Relaxed structures from a DFT study of the N-terminated rock-salt TiN(111) / CsCl-type RuAl(110) junction

They can include metastable forms and reference structures, such as a clean host or a free molecule. Learned potentials proposed many of the starting structures, and made any amorphous part.

The stack (30 Al, 50 N, 30 Ru and 40 Ti atoms), relaxed in r2SCAN under constraints:
150
Lattice="5.175 0 0 0 14.7884 0 0 0 33" pbc="T T F"
N 5.159 0 6.5
N 2.571 1.479 6.5
N 5.159 2.958 6.5
N 2.571 4.437 6.5
N 5.159 5.915 6.5
N 2.571 7.394 6.5
N 5.159 8.873 6.5
N 2.571 10.352 6.5
N 5.159 11.831 6.5
N 2.571 13.31 6.5
Ti 3.435 0 7.727
Ti 0.848 1.479 7.727
Ti 3.435 2.958 7.727
Ti 0.848 4.437 7.727
Ti 3.435 5.915 7.727
Ti 0.848 7.394 7.727
Ti 3.435 8.873 7.727
Ti 0.848 10.352 7.727
Ti 3.435 11.831 7.727
Ti 0.848 13.31 7.727
N 1.712 0 8.954
N 4.3 1.479 8.954
N 1.712 2.958 8.954
N 4.3 4.437 8.954
N 1.712 5.915 8.954
N 4.3 7.394 8.954
N 1.712 8.873 8.954
N 4.3 10.352 8.954
N 1.712 11.831 8.954
N 4.3 13.31 8.954
Ti 5.164 0 10.181
Ti 2.577 1.479 10.181
Ti 5.164 2.958 10.181
Ti 2.577 4.437 10.181
Ti 5.164 5.915 10.181
Ti 2.577 7.394 10.181
Ti 5.164 8.873 10.181
Ti 2.577 10.352 10.181
Ti 5.164 11.831 10.181
Ti 2.577 13.31 10.181
N 3.434 0.006 11.397
N 0.846 1.487 11.396
N 3.44 2.961 11.398
N 0.854 4.437 11.4
N 3.44 5.913 11.396
N 0.858 7.396 11.394
N 3.447 8.878 11.409
N 0.858 10.349 11.404
N 3.445 11.822 11.398
N 0.852 13.306 11.404
Ti 1.71 0.016 12.611
Ti 4.309 1.479 12.632
Ti 1.718 2.966 12.621
Ti 4.304 4.433 12.621
Ti 1.724 5.929 12.628
Ti 4.325 7.39 12.604
Ti 1.701 8.86 12.64
Ti 1.748 11.819 12.625
Ti 4.26 13.318 12.611
Ti 4.331 10.366 12.651
N 5.138 0.02 13.828
N 5.151 2.962 13.846
N 2.586 4.45 13.847
N 0.01 5.923 13.847
N 2.593 7.388 13.84
N 5.159 11.81 13.84
N 2.556 1.473 13.851
N 0.022 8.874 13.891
N 2.589 10.356 13.877
N 2.592 13.299 13.853
Ti 0.825 13.302 14.962
Ti 3.418 2.956 15.132
Ti 0.85 4.435 15.129
Ti 3.457 5.909 15.079
Ti 3.479 8.84 15.07
Ti 0.794 1.484 15.159
Ti 0.861 7.39 15.177
Ti 3.396 14.783 15.156
Ti 0.901 10.349 15.274
Ti 3.437 11.841 15.283
N 1.684 2.94 16.086
N 4.37 13.334 16.081
N 4.203 1.487 16.239
N 4.321 4.45 16.231
N 1.777 5.929 16.242
N 4.316 7.357 16.235
N 1.871 8.812 16.248
N 4.351 10.299 16.216
N 1.62 11.954 16.151
N 1.637 0.007 16.354
Ru 0.232 8.723 17.603
Ru 3.518 5.859 17.716
Al 2.882 1.086 17.838
Al 1.198 13.451 17.82
Ru 0.308 1.074 17.854
Ru 1.961 3.518 17.896
Al 4.587 3.523 17.928
Al 0.948 6.106 17.946
Al 2.82 8.441 17.919
Ru 1.935 11.037 17.888
Al 4.503 11.027 18.007
Ru 3.793 13.432 17.954
Ru 3.679 2.346 19.916
Ru 0.215 4.816 19.906
Ru 1.912 7.282 19.878
Al 4.501 7.269 19.893
Ru 3.66 9.707 19.913
Ru 2.01 14.651 19.927
Al 1.087 2.314 19.968
Al 2.812 4.836 20.02
Al 1.064 9.732 19.964
Ru 0.252 12.237 19.962
Al 2.825 12.178 20.027
Al 4.599 14.707 20.006
Al 2.834 1.113 22.047
Al 4.531 3.582 22.041
Al 1.086 6.04 22.04
Ru 3.674 6.06 22.042
Ru 0.215 8.497 22.033
Al 2.798 8.502 22.042
Al 4.544 10.967 22.042
Ru 0.246 1.118 22.07
Ru 1.942 3.573 22.054
Ru 1.952 10.957 22.064
Al 1.116 13.437 22.06
Ru 3.705 13.435 22.07
Al 1.093 2.345 24.14
Ru 3.681 2.345 24.14
Ru 0.231 4.809 24.14
Al 2.818 4.809 24.14
Ru 1.956 7.274 24.14
Al 4.543 7.274 24.14
Al 1.093 9.739 24.14
Ru 3.681 9.739 24.14
Ru 0.231 12.204 24.14
Al 2.818 12.204 24.14
Ru 1.956 14.668 24.14
Al 4.543 14.668 24.14
Ru 0.231 1.112 26.239
Al 2.818 1.112 26.239
Ru 1.956 3.577 26.239
Al 4.543 3.577 26.239
Al 1.093 6.042 26.239
Ru 3.681 6.042 26.239
Ru 0.231 8.506 26.239
Al 2.818 8.506 26.239
Ru 1.956 10.971 26.239
Al 4.543 10.971 26.239
Al 1.093 13.436 26.239
Ru 3.681 13.436 26.239

The stack (30 Al, 50 N, 30 Ru and 40 Ti atoms), relaxed in r2SCAN under constraints:
150
Lattice="5.175 0 0 0 14.7884 0 0 0 33" pbc="T T F"
N 5.159 0 6.5
N 2.571 1.479 6.5
N 5.159 2.958 6.5
N 2.571 4.437 6.5
N 5.159 5.915 6.5
N 2.571 7.394 6.5
N 5.159 8.873 6.5
N 2.571 10.352 6.5
N 5.159 11.831 6.5
N 2.571 13.31 6.5
Ti 3.435 0 7.727
Ti 0.848 1.479 7.727
Ti 3.435 2.958 7.727
Ti 0.848 4.437 7.727
Ti 3.435 5.915 7.727
Ti 0.848 7.394 7.727
Ti 3.435 8.873 7.727
Ti 0.848 10.352 7.727
Ti 3.435 11.831 7.727
Ti 0.848 13.31 7.727
N 1.712 0 8.954
N 4.3 1.479 8.954
N 1.712 2.958 8.954
N 4.3 4.437 8.954
N 1.712 5.915 8.954
N 4.3 7.394 8.954
N 1.712 8.873 8.954
N 4.3 10.352 8.954
N 1.712 11.831 8.954
N 4.3 13.31 8.954
Ti 5.164 0 10.181
Ti 2.577 1.479 10.181
Ti 5.164 2.958 10.181
Ti 2.577 4.437 10.181
Ti 5.164 5.915 10.181
Ti 2.577 7.394 10.181
Ti 5.164 8.873 10.181
Ti 2.577 10.352 10.181
Ti 5.164 11.831 10.181
Ti 2.577 13.31 10.181
N 0.851 1.474 11.401
N 3.434 2.962 11.395
N 0.848 4.446 11.393
N 3.445 5.92 11.398
N 0.86 7.396 11.401
N 3.444 8.87 11.399
N 0.856 10.351 11.397
N 3.443 11.834 11.41
N 0.857 13.305 11.406
N 3.442 14.778 11.395
Ti 4.259 1.482 12.609
Ti 1.704 2.975 12.606
Ti 4.314 4.436 12.627
Ti 1.726 5.919 12.619
Ti 4.314 7.389 12.617
Ti 1.727 8.891 12.642
Ti 4.324 10.351 12.612
Ti 1.697 11.812 12.647
Ti 4.316 13.322 12.649
Ti 1.746 14.779 12.625
N 2.579 1.471 13.846
N 5.142 2.974 13.829
N 2.561 4.43 13.846
N 5.161 5.916 13.845
N 2.599 7.402 13.842
N 5.153 14.773 13.833
N 0.019 8.882 13.858
N 2.588 10.348 13.855
N 0.019 11.824 13.887
N 2.577 13.318 13.875
Ti 0.818 1.475 14.973
Ti 3.397 2.949 15.123
Ti 3.432 5.91 15.141
Ti 0.873 7.388 15.138
Ti 3.468 8.861 15.079
Ti 3.478 11.793 15.065
Ti 0.803 4.432 15.167
Ti 0.87 10.355 15.195
Ti 0.882 13.323 15.226
Ti 3.419 0.012 15.288
N 4.344 1.506 16.079
N 1.705 5.894 16.076
N 4.342 13.3 16.129
N 1.596 0.125 16.193
N 4.348 7.378 16.224
N 1.804 8.851 16.223
N 1.659 2.95 16.328
N 4.223 4.426 16.254
N 4.283 10.345 16.27
N 1.848 11.812 16.322
Ru 3.613 8.746 17.73
Ru 0.296 11.341 17.718
Al 1.273 1.448 17.758
Al 2.906 3.899 17.814
Ru 1.93 13.704 17.8
Ru 0.338 3.892 17.855
Ru 1.978 6.325 17.941
Al 4.589 6.338 17.888
Al 2.884 11.216 17.903
Ru 3.854 1.443 17.969
Al 1.059 8.872 17.973
Al 4.533 13.758 17.963
Ru 0.279 0.238 19.895
Ru 2.064 2.634 19.884
Ru 3.712 5.144 19.902
Ru 0.262 7.594 19.906
Al 4.561 10.048 19.939
Ru 1.977 10.073 19.915
Ru 3.711 12.483 19.901
Al 2.838 0.136 19.989
Al 4.651 2.727 20.009
Al 1.119 5.086 19.977
Al 2.865 7.64 20.013
Al 1.116 12.539 19.994
Al 1.159 1.427 22.031
Ru 3.747 1.424 22.046
Al 2.88 3.89 22.03
Ru 1.989 6.356 22.047
Al 4.577 6.361 22.038
Al 1.133 8.823 22.041
Ru 3.722 8.839 22.05
Ru 0.267 11.287 22.044
Al 2.854 11.289 22.045
Al 4.596 13.757 22.021
Ru 0.294 3.897 22.067
Ru 2.003 13.747 22.059
Ru 0.279 0.198 24.133
Al 2.867 0.198 24.133
Ru 2.004 2.663 24.133
Al 4.592 2.663 24.133
Al 1.142 5.127 24.133
Ru 3.729 5.127 24.133
Ru 0.279 7.592 24.133
Al 2.867 7.592 24.133
Ru 2.004 10.057 24.133
Al 4.592 10.057 24.133
Al 1.142 12.522 24.133
Ru 3.729 12.522 24.133
Al 1.142 1.43 26.232
Ru 3.729 1.43 26.232
Ru 0.279 3.895 26.232
Al 2.867 3.895 26.232
Ru 2.004 6.36 26.232
Al 4.592 6.36 26.232
Al 1.142 8.824 26.232
Ru 3.729 8.824 26.232
Ru 0.279 11.289 26.232
Al 2.867 11.289 26.232
Ru 2.004 13.754 26.232
Al 4.592 13.754 26.232

The stack (30 Al, 50 N, 30 Ru and 40 Ti atoms), relaxed in r2SCAN under constraints:
150
Lattice="5.175 0 0 0 14.7884 0 0 0 33" pbc="T T F"
N 5.159 0 6.5
N 2.571 1.479 6.5
N 5.159 2.958 6.5
N 2.571 4.437 6.5
N 5.159 5.915 6.5
N 2.571 7.394 6.5
N 5.159 8.873 6.5
N 2.571 10.352 6.5
N 5.159 11.831 6.5
N 2.571 13.31 6.5
Ti 3.435 0 7.727
Ti 0.848 1.479 7.727
Ti 3.435 2.958 7.727
Ti 0.848 4.437 7.727
Ti 3.435 5.915 7.727
Ti 0.848 7.394 7.727
Ti 3.435 8.873 7.727
Ti 0.848 10.352 7.727
Ti 3.435 11.831 7.727
Ti 0.848 13.31 7.727
N 1.712 0 8.954
N 4.3 1.479 8.954
N 1.712 2.958 8.954
N 4.3 4.437 8.954
N 1.712 5.915 8.954
N 4.3 7.394 8.954
N 1.712 8.873 8.954
N 4.3 10.352 8.954
N 1.712 11.831 8.954
N 4.3 13.31 8.954
Ti 5.164 0 10.181
Ti 2.577 1.479 10.181
Ti 5.164 2.958 10.181
Ti 2.577 4.437 10.181
Ti 5.164 5.915 10.181
Ti 2.577 7.394 10.181
Ti 5.164 8.873 10.181
Ti 2.577 10.352 10.181
Ti 5.164 11.831 10.181
Ti 2.577 13.31 10.181
N 3.433 0.002 11.409
N 0.848 1.475 11.405
N 3.438 2.951 11.394
N 0.853 4.431 11.397
N 3.438 5.919 11.393
N 0.85 7.404 11.393
N 3.444 8.879 11.4
N 0.859 10.354 11.406
N 3.443 11.828 11.403
N 0.849 13.307 11.401
Ti 4.29 1.478 12.645
Ti 1.73 2.947 12.627
Ti 4.276 4.442 12.596
Ti 1.708 5.931 12.6
Ti 4.315 7.398 12.628
Ti 1.731 8.865 12.619
Ti 4.308 10.35 12.626
Ti 1.726 11.849 12.644
Ti 4.308 13.31 12.62
Ti 1.688 14.779 12.643
N 5.152 2.942 13.835
N 2.578 4.436 13.823
N 5.161 5.923 13.823
N 2.577 7.395 13.848
N 5.168 8.867 13.845
N 0.001 0 13.885
N 2.564 1.482 13.89
N 2.606 10.352 13.85
N 5.17 11.843 13.858
N 2.584 13.31 13.864
Ti 0.827 4.44 15.015
Ti 3.409 5.904 15.101
Ti 0.875 10.338 15.108
Ti 3.453 11.824 15.145
Ti 3.446 14.773 15.076
Ti 0.882 1.493 15.195
Ti 3.449 2.973 15.21
Ti 0.833 7.381 15.159
Ti 3.452 8.881 15.188
Ti 0.86 13.304 15.166
N 4.321 4.46 16.068
N 1.711 8.851 16.094
N 1.735 11.812 16.093
N 4.301 1.509 16.191
N 1.644 3.067 16.181
N 1.722 5.885 16.271
N 4.289 7.345 16.278
N 4.36 10.328 16.262
N 1.813 14.764 16.316
N 4.273 13.344 16.361
Ru 2.289 1.8 17.667
Al 1.51 4.355 17.757
Ru 0.549 6.785 17.849
Al 3.135 6.815 17.843
Ru 4.094 11.736 17.831
Ru 0.556 14.081 17.821
Ru 2.211 9.211 17.933
Al 4.816 9.242 17.902
Al 3.117 14.117 17.872
Al 4.88 1.817 17.97
Ru 4.082 4.344 18.006
Al 1.516 11.712 17.968
Ru 4.021 0.567 19.894
Ru 0.585 3.098 19.862
Ru 2.344 5.514 19.871
Ru 3.991 8.025 19.928
Ru 0.598 10.454 19.929
Al 1.44 0.621 19.968
Al 3.137 2.987 19.978
Al 4.945 5.612 20.019
Al 1.401 7.962 19.979
Al 3.199 10.517 20.014
Al 4.915 12.903 20.035
Ru 2.323 12.952 19.951
Al 4.898 1.846 22.021
Al 1.456 4.302 22.03
Ru 4.044 4.295 22.038
Al 3.173 6.755 22.039
Al 4.887 9.238 22.048
Ru 2.305 1.831 22.052
Ru 0.592 6.777 22.074
Ru 2.299 9.228 22.06
Al 1.445 11.699 22.052
Ru 4.033 11.704 22.082
Ru 0.586 14.174 22.061
Al 3.175 14.168 22.06
Al 1.448 0.608 24.141
Ru 4.035 0.608 24.141
Ru 0.585 3.073 24.141
Al 3.173 3.073 24.141
Ru 2.31 5.537 24.141
Al 4.898 5.537 24.141
Al 1.448 8.002 24.141
Ru 4.035 8.002 24.141
Ru 0.585 10.467 24.141
Al 3.173 10.467 24.141
Ru 2.31 12.931 24.141
Al 4.898 12.931 24.141
Ru 2.31 1.84 26.24
Al 4.898 1.84 26.24
Al 1.448 4.305 26.24
Ru 4.035 4.305 26.24
Ru 0.585 6.77 26.24
Al 3.173 6.77 26.24
Ru 2.31 9.234 26.24
Al 4.898 9.234 26.24
Al 1.448 11.699 26.24
Ru 4.035 11.699 26.24
Ru 0.585 14.164 26.24
Al 3.173 14.164 26.24

The stack (29 Al, 50 N, 29 Ru and 40 Ti atoms), relaxed in r2SCAN under constraints:
148
Lattice="5.175 0 0 0 14.7884 0 0 0 33" pbc="T T F"
N 5.159 0 6.5
N 2.571 1.479 6.5
N 5.159 2.958 6.5
N 2.571 4.437 6.5
N 5.159 5.915 6.5
N 2.571 7.394 6.5
N 5.159 8.873 6.5
N 2.571 10.352 6.5
N 5.159 11.831 6.5
N 2.571 13.31 6.5
Ti 3.435 0 7.727
Ti 0.848 1.479 7.727
Ti 3.435 2.958 7.727
Ti 0.848 4.437 7.727
Ti 3.435 5.915 7.727
Ti 0.848 7.394 7.727
Ti 3.435 8.873 7.727
Ti 0.848 10.352 7.727
Ti 3.435 11.831 7.727
Ti 0.848 13.31 7.727
N 1.712 0 8.954
N 4.3 1.479 8.954
N 1.712 2.958 8.954
N 4.3 4.437 8.954
N 1.712 5.915 8.954
N 4.3 7.394 8.954
N 1.712 8.873 8.954
N 4.3 10.352 8.954
N 1.712 11.831 8.954
N 4.3 13.31 8.954
Ti 5.164 0 10.181
Ti 2.577 1.479 10.181
Ti 5.164 2.958 10.181
Ti 2.577 4.437 10.181
Ti 5.164 5.915 10.181
Ti 2.577 7.394 10.181
Ti 5.164 8.873 10.181
Ti 2.577 10.352 10.181
Ti 5.164 11.831 10.181
Ti 2.577 13.31 10.181
N 3.442 0.002 11.395
N 0.851 1.482 11.396
N 3.434 2.962 11.399
N 0.851 4.44 11.398
N 3.443 5.919 11.409
N 0.859 7.391 11.407
N 3.444 8.868 11.402
N 0.856 10.349 11.403
N 3.441 11.833 11.398
N 0.852 13.312 11.396
Ti 1.718 0.015 12.611
Ti 4.299 1.488 12.614
Ti 1.704 2.976 12.631
Ti 4.321 4.435 12.618
Ti 1.702 5.9 12.648
Ti 4.319 7.402 12.648
Ti 1.737 8.868 12.626
Ti 4.295 10.356 12.614
Ti 1.718 11.838 12.626
Ti 4.312 13.312 12.62
N 5.158 0.002 13.829
N 2.577 1.486 13.826
N 0.008 8.864 13.831
N 2.586 10.353 13.842
N 5.153 11.843 13.85
N 2.568 13.304 13.835
N 5.166 2.976 13.864
N 2.576 4.427 13.854
N 0.016 5.904 13.891
N 2.581 7.388 13.868
Ti 0.839 1.471 15.113
Ti 3.423 2.947 15.076
Ti 3.479 5.897 15.1
Ti 0.84 10.345 15.077
Ti 3.421 14.775 15.108
Ti 0.807 4.455 15.248
Ti 3.431 8.865 15.174
Ti 3.424 11.829 15.163
Ti 0.819 13.308 15.151
Ti 0.923 7.361 15.254
N 1.702 0.005 16.056
N 4.338 7.381 16.144
N 4.34 10.324 16.085
N 4.32 1.459 16.2
N 1.738 2.957 16.237
N 1.796 5.873 16.244
N 1.707 8.897 16.196
N 4.228 4.425 16.302
N 1.718 11.87 16.269
N 4.245 13.367 16.27
Ru 3.493 2.737 17.685
Al 4.468 0.287 17.793
Al 2.857 5.268 17.753
Ru 1.196 9.946 17.792
Ru 0.274 12.553 17.803
Al 2.797 12.676 17.824
Al 0.93 2.894 17.942
Al 4.379 7.754 17.938
Ru 3.727 10.268 17.93
Ru 1.857 0.291 17.966
Ru 0.16 1.564 19.841
Ru 1.916 4.114 19.838
Ru 3.638 6.474 19.846
Al 4.484 4.014 19.878
Al 1.035 6.515 19.934
Al 2.72 8.894 19.914
Ru 0.163 8.991 19.872
Ru 1.915 11.36 19.879
Al 1.007 13.806 19.945
Ru 3.615 13.889 19.857
Al 2.769 1.64 19.957
Al 4.508 11.48 19.98
Ru 1.896 0.336 21.995
Al 4.485 0.332 21.992
Al 1.037 2.803 21.974
Ru 3.632 2.806 22.014
Ru 0.169 5.251 21.991
Al 2.752 5.266 22.026
Ru 1.888 7.726 21.996
Al 4.481 7.711 22.03
Al 1.044 10.188 22.026
Ru 3.629 10.179 22.002
Ru 0.19 12.65 22.026
Al 2.777 12.664 22.015
Ru 0.177 1.563 24.095
Al 2.764 1.563 24.095
Ru 1.902 4.027 24.095
Al 4.489 4.027 24.095
Al 1.039 6.492 24.095
Ru 3.627 6.492 24.095
Ru 0.177 8.957 24.095
Al 2.764 8.957 24.095
Ru 1.902 11.422 24.095
Al 4.489 11.422 24.095
Al 1.039 13.886 24.095
Ru 3.627 13.886 24.095
Ru 1.902 0.33 26.194
Al 4.489 0.33 26.194
Al 1.039 2.795 26.194
Ru 3.627 2.795 26.194
Ru 0.177 5.26 26.194
Al 2.764 5.26 26.194
Ru 1.902 7.724 26.194
Al 4.489 7.724 26.194
Al 1.039 10.189 26.194
Ru 3.627 10.189 26.194
Ru 0.177 12.654 26.194
Al 2.764 12.654 26.194

The stack (29 Al, 50 N, 29 Ru and 40 Ti atoms), relaxed in r2SCAN under constraints:
148
Lattice="5.175 0 0 0 14.7884 0 0 0 33" pbc="T T F"
N 5.159 0 6.5
N 2.571 1.479 6.5
N 5.159 2.958 6.5
N 2.571 4.437 6.5
N 5.159 5.915 6.5
N 2.571 7.394 6.5
N 5.159 8.873 6.5
N 2.571 10.352 6.5
N 5.159 11.831 6.5
N 2.571 13.31 6.5
Ti 3.435 0 7.727
Ti 0.848 1.479 7.727
Ti 3.435 2.958 7.727
Ti 0.848 4.437 7.727
Ti 3.435 5.915 7.727
Ti 0.848 7.394 7.727
Ti 3.435 8.873 7.727
Ti 0.848 10.352 7.727
Ti 3.435 11.831 7.727
Ti 0.848 13.31 7.727
N 1.712 0 8.954
N 4.3 1.479 8.954
N 1.712 2.958 8.954
N 4.3 4.437 8.954
N 1.712 5.915 8.954
N 4.3 7.394 8.954
N 1.712 8.873 8.954
N 4.3 10.352 8.954
N 1.712 11.831 8.954
N 4.3 13.31 8.954
Ti 5.164 0 10.181
Ti 2.577 1.479 10.181
Ti 5.164 2.958 10.181
Ti 2.577 4.437 10.181
Ti 5.164 5.915 10.181
Ti 2.577 7.394 10.181
Ti 5.164 8.873 10.181
Ti 2.577 10.352 10.181
Ti 5.164 11.831 10.181
Ti 2.577 13.31 10.181
N 3.443 0.003 11.389
N 0.847 1.49 11.385
N 3.43 2.966 11.401
N 0.839 4.438 11.414
N 3.43 5.907 11.406
N 0.848 7.383 11.395
N 3.442 8.867 11.403
N 0.86 10.352 11.399
N 3.447 11.826 11.389
N 0.862 13.306 11.39
Ti 1.701 0.027 12.59
Ti 4.318 1.488 12.598
Ti 1.713 2.955 12.623
Ti 4.267 4.433 12.641
Ti 1.701 5.914 12.646
Ti 4.313 7.369 12.617
Ti 1.69 8.858 12.608
Ti 4.296 10.349 12.616
Ti 1.75 11.829 12.622
Ti 4.313 13.31 12.582
N 0.014 0.023 13.834
N 2.573 1.519 13.844
N 0.003 11.819 13.828
N 2.587 13.303 13.799
N 5.135 2.97 13.865
N 2.552 4.429 13.913
N 5.137 5.918 13.913
N 2.575 7.37 13.869
N 0.031 8.848 13.866
N 2.593 10.346 13.87
Ti 3.494 8.854 15.033
Ti 3.418 14.776 14.971
Ti 0.852 4.46 15.142
Ti 0.922 10.34 15.134
Ti 0.856 13.341 15.08
Ti 0.839 1.509 15.158
Ti 3.364 2.947 15.189
Ti 3.466 5.899 15.199
Ti 0.872 7.44 15.215
Ti 3.476 11.836 15.193
N 4.296 13.348 16.033
N 1.845 0.034 16.158
N 1.799 8.822 16.246
N 4.349 10.333 16.158
N 1.683 11.901 16.15
N 4.282 1.471 16.308
N 1.587 2.911 16.267
N 1.756 5.967 16.307
N 4.266 7.44 16.256
N 4.288 4.343 16.369
Ru 2.427 4.418 17.384
Ru 0.062 5.882 17.375
Ru 2.502 10.486 17.485
Al 5.104 2.966 17.587
Al 2.95 7.857 17.613
Ru 0.531 0.398 17.676
Al 3.099 0.631 17.691
Al 5.041 10.299 17.889
Al 1.53 12.81 17.865
Ru 4.11 12.892 17.901
Ru 0.731 4.199 19.648
Ru 2.292 6.543 19.55
Al 1.483 1.712 19.748
Ru 4.085 1.797 19.677
Ru 4.025 9.027 19.686
Al 3.32 4.201 19.814
Al 4.903 6.623 19.825
Al 1.484 9.077 19.779
Ru 0.641 11.542 19.783
Al 3.198 11.487 19.845
Ru 2.387 14.068 19.751
Al 4.992 14.106 19.901
Ru 2.356 2.941 21.838
Al 4.956 2.965 21.84
Al 1.502 5.405 21.84
Al 3.191 7.816 21.828
Ru 0.619 7.863 21.834
Ru 0.648 0.509 21.887
Al 3.232 0.495 21.852
Ru 4.09 5.398 21.862
Ru 2.351 10.308 21.879
Al 4.935 10.304 21.857
Al 1.51 12.809 21.865
Ru 4.091 12.789 21.875
Al 1.497 1.705 23.944
Ru 4.085 1.705 23.944
Ru 0.635 4.17 23.944
Al 3.222 4.17 23.944
Ru 2.36 6.635 23.944
Al 4.947 6.635 23.944
Al 1.497 9.099 23.944
Ru 4.085 9.099 23.944
Ru 0.635 11.564 23.944
Al 3.222 11.564 23.944
Ru 2.36 14.029 23.944
Al 4.947 14.029 23.944
Ru 0.635 0.473 26.043
Al 3.222 0.473 26.043
Ru 2.36 2.938 26.043
Al 4.947 2.938 26.043
Al 1.497 5.402 26.043
Ru 4.085 5.402 26.043
Ru 0.635 7.867 26.043
Al 3.222 7.867 26.043
Ru 2.36 10.332 26.043
Al 4.947 10.332 26.043
Al 1.497 12.796 26.043
Ru 4.085 12.796 26.043

One of the parted halves (50 N and 40 Ti atoms), relaxed in r2SCAN with the first 40 atoms held:
90
Lattice="5.175 0 0 0 14.7884 0 0 0 33" pbc="T T F"
N 5.159 0 6.5
N 2.571 1.479 6.5
N 5.159 2.958 6.5
N 2.571 4.437 6.5
N 5.159 5.915 6.5
N 2.571 7.394 6.5
N 5.159 8.873 6.5
N 2.571 10.352 6.5
N 5.159 11.831 6.5
N 2.571 13.31 6.5
Ti 3.435 0 7.727
Ti 0.848 1.479 7.727
Ti 3.435 2.958 7.727
Ti 0.848 4.437 7.727
Ti 3.435 5.915 7.727
Ti 0.848 7.394 7.727
Ti 3.435 8.873 7.727
Ti 0.848 10.352 7.727
Ti 3.435 11.831 7.727
Ti 0.848 13.31 7.727
N 1.712 0 8.954
N 4.3 1.479 8.954
N 1.712 2.958 8.954
N 4.3 4.437 8.954
N 1.712 5.915 8.954
N 4.3 7.394 8.954
N 1.712 8.873 8.954
N 4.3 10.352 8.954
N 1.712 11.831 8.954
N 4.3 13.31 8.954
Ti 5.164 0 10.181
Ti 2.577 1.479 10.181
Ti 5.164 2.958 10.181
Ti 2.577 4.437 10.181
Ti 5.164 5.915 10.181
Ti 2.577 7.394 10.181
Ti 5.164 8.873 10.181
Ti 2.577 10.352 10.181
Ti 5.164 11.831 10.181
Ti 2.577 13.31 10.181
N 3.44 0 11.41
N 0.853 1.478 11.41
N 3.44 2.958 11.41
N 0.853 4.436 11.41
N 3.44 5.915 11.41
N 0.852 7.394 11.41
N 3.44 8.873 11.41
N 0.853 10.352 11.41
N 3.44 11.83 11.41
N 0.853 13.31 11.41
Ti 1.716 0.001 12.656
Ti 4.303 1.48 12.655
Ti 1.715 2.959 12.654
Ti 4.303 4.437 12.655
Ti 1.715 5.916 12.654
Ti 4.303 7.395 12.655
Ti 1.715 8.873 12.654
Ti 4.302 10.353 12.655
Ti 1.715 11.831 12.655
Ti 4.303 13.31 12.654
N 5.167 -0.001 13.785
N 2.579 1.477 13.785
N 5.167 2.957 13.785
N 2.579 4.435 13.785
N 5.167 5.914 13.785
N 2.579 7.393 13.785
N 5.167 8.872 13.785
N 2.579 10.351 13.785
N 5.167 11.829 13.785
N 2.58 13.308 13.785
Ti 0.837 1.477 15.326
Ti 3.424 2.956 15.326
Ti 0.836 4.434 15.325
Ti 3.424 5.913 15.326
Ti 0.836 7.392 15.326
Ti 3.424 8.871 15.326
Ti 0.837 10.349 15.326
Ti 3.424 11.828 15.326
Ti 0.837 13.307 15.326
Ti 3.424 14.786 15.326
N 4.296 1.477 16.095
N 1.708 2.955 16.095
N 4.295 4.434 16.095
N 1.708 5.913 16.095
N 4.296 7.392 16.095
N 1.708 8.871 16.095
N 4.295 10.35 16.095
N 1.708 11.828 16.095
N 4.296 13.307 16.095
N 1.708 14.786 16.096

One of the parted halves (30 Al and 30 Ru atoms), relaxed in r2SCAN with the first 24 atoms held:
60
Lattice="5.175 0 0 0 14.7884 0 0 0 33" pbc="T T F"
Al 1.093 2.345 24.14
Ru 3.681 2.345 24.14
Ru 0.231 4.809 24.14
Al 2.818 4.809 24.14
Ru 1.956 7.274 24.14
Al 4.543 7.274 24.14
Al 1.093 9.739 24.14
Ru 3.681 9.739 24.14
Ru 0.231 12.204 24.14
Al 2.818 12.204 24.14
Ru 1.956 14.668 24.14
Al 4.543 14.668 24.14
Ru 0.231 1.112 26.239
Al 2.818 1.112 26.239
Ru 1.956 3.577 26.239
Al 4.543 3.577 26.239
Al 1.093 6.042 26.239
Ru 3.681 6.042 26.239
Ru 0.231 8.506 26.239
Al 2.818 8.506 26.239
Ru 1.956 10.971 26.239
Al 4.543 10.971 26.239
Al 1.093 13.436 26.239
Ru 3.681 13.436 26.239
Ru 0.227 1.116 17.875
Al 2.815 1.115 17.903
Ru 1.95 3.579 17.874
Al 4.537 3.581 17.903
Al 1.089 6.044 17.903
Ru 3.676 6.045 17.874
Ru 0.227 8.509 17.874
Al 2.814 8.51 17.903
Ru 1.952 10.975 17.875
Al 4.539 10.974 17.903
Al 1.088 13.44 17.903
Ru 3.676 13.438 17.874
Al 2.815 4.812 19.95
Al 4.54 7.277 19.95
Al 1.09 2.348 19.95
Ru 3.678 2.347 19.978
Ru 0.227 4.812 19.978
Ru 1.952 7.277 19.978
Al 1.089 9.741 19.95
Ru 3.677 9.742 19.979
Ru 0.227 12.206 19.978
Al 2.814 12.207 19.95
Ru 1.952 14.671 19.978
Al 4.539 14.671 19.95
Ru 0.229 1.114 22.049
Ru 1.954 3.578 22.049
Ru 3.679 6.043 22.049
Ru 0.229 8.508 22.049
Ru 1.954 10.972 22.049
Ru 3.679 13.437 22.049
Al 2.817 1.114 22.06
Al 4.542 3.578 22.06
Al 1.092 6.043 22.06
Al 2.816 8.508 22.06
Al 4.542 10.973 22.06
Al 1.092 13.437 22.06
